Relaxed structures: Fm-3m KCl(110) on R-3m SrCN2(01-12)

3 cells of KCl(110) on 4 of SrCN2(01-12), with [1-1-2] along [2-1-10]; the film is strained by +3.4% and +2.4% in the plane and −1.9% along its normal. The learned potential PET-MAD placed the film on the substrate, for up to three pairs of terminations. DFT then relaxed up to 6 Å on each side of the interface, with the rest of the substrate held and the rest of the film rigid, and the same atoms of each slab alone.

The interface (24 C, 27 Cl, 27 K, 48 N and 24 Sr atoms), relaxed in r2SCAN+rVV10:
150
Lattice="7.9044 0 0 0 11.066 0 0 0 50.4" pbc="T T F"
N 0.002 2.302 7.338
N 3.954 2.302 7.338
N 0.002 7.835 7.338
N 3.954 7.835 7.338
C 0.003 1.136 7.691
C 3.955 1.136 7.691
Sr 1.979 3.843 7.735
Sr 5.931 3.843 7.735
C 0.003 6.669 7.691
C 3.955 6.669 7.691
Sr 1.979 9.376 7.735
Sr 5.931 9.376 7.735
N 0.003 5.491 8.075
N 3.956 5.491 8.075
N 0.003 11.024 8.075
N 3.956 11.024 8.075
N 1.975 3.756 10.299
N 5.927 3.756 10.299
N 1.975 9.289 10.299
N 5.927 9.289 10.299
Sr 0.001 5.396 10.735
Sr 3.953 5.396 10.735
Sr 0.001 10.929 10.735
Sr 3.953 10.929 10.735
C 1.975 2.625 10.774
C 5.927 2.625 10.774
C 1.975 8.158 10.774
C 5.927 8.158 10.774
N 1.976 1.496 11.254
N 5.928 1.496 11.254
N 1.976 7.029 11.254
N 5.928 7.029 11.254
N 0 5.188 13.368
N 3.952 5.188 13.368
N 0 10.721 13.368
N 3.952 10.721 13.368
Sr 1.976 1.298 13.876
Sr 5.928 1.298 13.876
C 0 4.065 13.876
C 3.952 4.065 13.876
Sr 1.976 6.831 13.876
Sr 5.928 6.831 13.876
C 0 9.598 13.876
C 3.952 9.598 13.876
N 0 2.942 14.384
N 3.952 2.942 14.384
N 0 8.475 14.384
N 3.952 8.475 14.384
N 1.976 1.066 16.486
N 5.928 1.066 16.486
N 1.976 6.599 16.486
N 5.928 6.599 16.486
Sr 0 2.71 16.994
Sr 3.952 2.71 16.994
C 1.976 5.476 16.994
C 5.928 5.476 16.994
Sr 0 8.243 16.994
Sr 3.952 8.243 16.994
C 1.976 11.009 16.994
C 5.928 11.009 16.994
N 1.976 4.354 17.503
N 5.928 4.354 17.503
N 1.976 9.887 17.503
N 5.928 9.887 17.503
N 3.856 2.448 19.588
N 0.072 2.568 19.594
N 7.82 8.017 19.593
N 4.048 8.084 19.607
C 0.114 1.404 19.989
C 4.059 6.932 20.032
C 3.846 1.331 20.101
Sr 5.891 4.005 20.15
Sr 1.996 4.238 20.084
C 7.8 6.877 20.051
Sr 5.963 9.79 20.104
Sr 1.963 9.538 20.187
N 0.142 0.259 20.429
N 7.794 5.74 20.523
N 4.053 5.79 20.491
N 3.847 0.215 20.623
N 5.808 2.391 22.474
N 1.872 7.92 22.558
N 2.068 4.374 22.713
N 6.196 10.125 22.769
Sr 0.021 0.967 22.948
C 5.78 3.507 22.994
Sr 3.869 6.358 23
C 1.826 9.068 23.008
Sr 0.07 6.043 23.057
C 6.129 8.932 23.061
Sr 4.095 0.473 23.186
C 2.204 3.301 23.31
N 6.05 7.737 23.337
N 5.754 4.653 23.448
N 1.798 10.246 23.359
N 2.33 2.227 23.897
Cl 6.926 1.861 25.738
K 4.294 3.755 25.72
Cl 1.671 6.09 25.663
Cl 4.285 9.844 25.868
K 1.719 0.375 26
K 6.796 8.068 25.964
K 0.341 4.052 27.728
Cl 5.581 5.887 27.807
K 2.978 7.801 27.881
K 5.619 0.403 28.063
Cl 2.991 2.254 28.052
Cl 0.358 9.628 28.089
Cl 1.647 5.914 30.048
Cl 6.95 2.296 30.102
K 4.299 4.125 30.106
K 6.931 7.714 30.117
Cl 4.303 9.577 30.134
K 1.667 0.413 30.171
K 5.616 0.396 32.27
Cl 2.981 2.24 32.27
K 0.346 4.085 32.27
Cl 5.616 5.929 32.27
K 2.981 7.773 32.27
Cl 0.346 9.618 32.27
K 1.664 0.396 34.435
Cl 6.933 2.24 34.435
K 4.299 4.085 34.435
Cl 1.664 5.929 34.435
K 6.933 7.773 34.435
Cl 4.299 9.618 34.435
K 5.616 0.396 36.599
Cl 2.981 2.24 36.599
K 0.346 4.085 36.599
Cl 5.616 5.929 36.599
K 2.981 7.773 36.599
Cl 0.346 9.618 36.599
K 1.664 0.396 38.764
Cl 6.933 2.24 38.764
K 4.299 4.085 38.764
Cl 1.664 5.929 38.764
K 6.933 7.773 38.764
Cl 4.299 9.618 38.764
K 5.623 0.396 40.977
Cl 2.984 2.239 40.958
K 0.353 4.085 40.977
Cl 5.619 5.928 40.958
K 2.988 7.774 40.977
Cl 0.349 9.616 40.958
K 1.668 0.392 42.984
Cl 6.943 2.238 43.041
K 4.302 4.08 42.984
Cl 1.674 5.926 43.041
K 6.937 7.769 42.984
Cl 4.308 9.615 43.041

The strained slab of Fm-3m KCl(110) alone (27 Cl and 27 K atoms), relaxed in r2SCAN+rVV10:
54
Lattice="7.9044 0 0 0 11.066 0 0 0 30.24" pbc="T T F"
Cl 6.937 2.234 6.519
Cl 1.668 5.922 6.519
Cl 4.303 9.611 6.519
K 1.664 0.391 6.582
K 4.299 4.079 6.582
K 6.934 7.768 6.582
K 5.616 0.393 8.58
Cl 2.979 2.237 8.608
K 0.346 4.082 8.58
Cl 5.614 5.926 8.608
K 2.981 7.771 8.58
Cl 0.344 9.615 8.608
K 1.661 0.394 10.805
Cl 6.928 2.239 10.791
K 4.296 4.082 10.805
Cl 1.658 5.928 10.791
K 6.931 7.771 10.805
Cl 4.293 9.617 10.791
K 5.61 0.395 12.95
Cl 2.975 2.239 12.95
K 0.341 4.083 12.95
Cl 5.61 5.928 12.95
K 2.975 7.772 12.95
Cl 0.341 9.616 12.95
K 1.658 0.395 15.114
Cl 6.928 2.239 15.114
K 4.293 4.083 15.114
Cl 1.658 5.928 15.114
K 6.928 7.772 15.114
Cl 4.293 9.616 15.114
K 5.61 0.395 17.279
Cl 2.975 2.239 17.279
K 0.341 4.083 17.279
Cl 5.61 5.928 17.279
K 2.975 7.772 17.279
Cl 0.341 9.616 17.279
K 1.658 0.395 19.444
Cl 6.928 2.239 19.444
K 4.293 4.083 19.444
Cl 1.658 5.928 19.444
K 6.928 7.772 19.444
Cl 4.293 9.616 19.444
Cl 2.978 2.238 21.638
Cl 5.613 5.926 21.638
Cl 0.343 9.615 21.638
K 5.617 0.395 21.657
K 0.348 4.083 21.657
K 2.982 7.772 21.657
K 1.662 0.39 23.664
Cl 6.937 2.236 23.721
K 4.297 4.079 23.664
Cl 1.668 5.925 23.721
K 6.931 7.768 23.664
Cl 4.303 9.613 23.721
